Relaxed structures from a DFT study of the reaction RhCl(CO)2* → RhCl(CO)* + CO* on Rh(111) precovered with 9.9 O per nm²

They can include metastable forms and reference structures, such as a clean host or a free molecule. Learned potentials proposed many of the starting structures, and made any amorphous part.

A slab (O10Rh64), relaxed in rev-vdW-DF2 with the first 32 atoms held:
74
Lattice="10.7803 0 0 -5.3901 9.336 0 0 0 25" pbc="T T F"
Rh 0 1.556 6
Rh 2.695 1.556 6
Rh 5.39 1.556 6
Rh 8.085 1.556 6
Rh -1.347 3.89 6
Rh 1.347 3.89 6
Rh 4.043 3.89 6
Rh 6.738 3.89 6
Rh -2.695 6.224 6
Rh 0 6.224 6
Rh 2.695 6.224 6
Rh 5.39 6.224 6
Rh -4.043 8.558 6
Rh -1.348 8.558 6
Rh 1.348 8.558 6
Rh 4.043 8.558 6
Rh 1.347 0.778 8.2
Rh 4.043 0.778 8.2
Rh 6.738 0.778 8.2
Rh 9.433 0.778 8.2
Rh 0 3.112 8.2
Rh 2.695 3.112 8.2
Rh 5.39 3.112 8.2
Rh 8.085 3.112 8.2
Rh -1.347 5.446 8.2
Rh 1.347 5.446 8.2
Rh 4.043 5.446 8.2
Rh 6.738 5.446 8.2
Rh -2.695 7.78 8.2
Rh 0 7.78 8.2
Rh 2.695 7.78 8.2
Rh 5.39 7.78 8.2
Rh 0.014 4.664 10.347
Rh -1.345 7.013 10.348
Rh 2.691 0.003 10.378
Rh 5.389 0.001 10.391
Rh 1.345 2.324 10.373
Rh 4.046 2.336 10.377
Rh 6.747 2.33 10.368
Rh 9.436 2.316 10.373
Rh 2.703 4.678 10.37
Rh 5.389 4.678 10.376
Rh 8.082 4.671 10.351
Rh 1.357 7.014 10.378
Rh 4.045 7.014 10.366
Rh 6.729 7.003 10.379
Rh 2.701 9.334 10.364
Rh 5.394 9.322 10.393
Rh -1.35 3.944 12.495
Rh -2.661 6.152 12.548
Rh -0.002 6.176 12.51
Rh -0.04 1.618 12.629
Rh 8.106 1.624 12.63
Rh 1.255 3.937 12.554
Rh 6.821 3.96 12.561
Rh 2.622 6.225 12.64
Rh -1.309 8.471 12.626
Rh 1.296 8.52 12.632
Rh 2.665 1.568 12.715
Rh 5.409 1.582 12.681
Rh 4.025 3.917 12.705
Rh 5.406 6.212 12.653
Rh -4.023 8.515 12.775
Rh 4.004 8.583 12.902
O 4.066 0.704 13.831
O 6.767 0.776 13.819
O 2.523 3.223 13.837
O 5.543 3.213 13.825
O 4.004 5.48 13.848
O 1.286 0.838 13.868
O 9.418 0.982 13.926
O -2.573 7.57 13.873
O 2.517 7.704 13.921
O 5.431 7.681 13.937
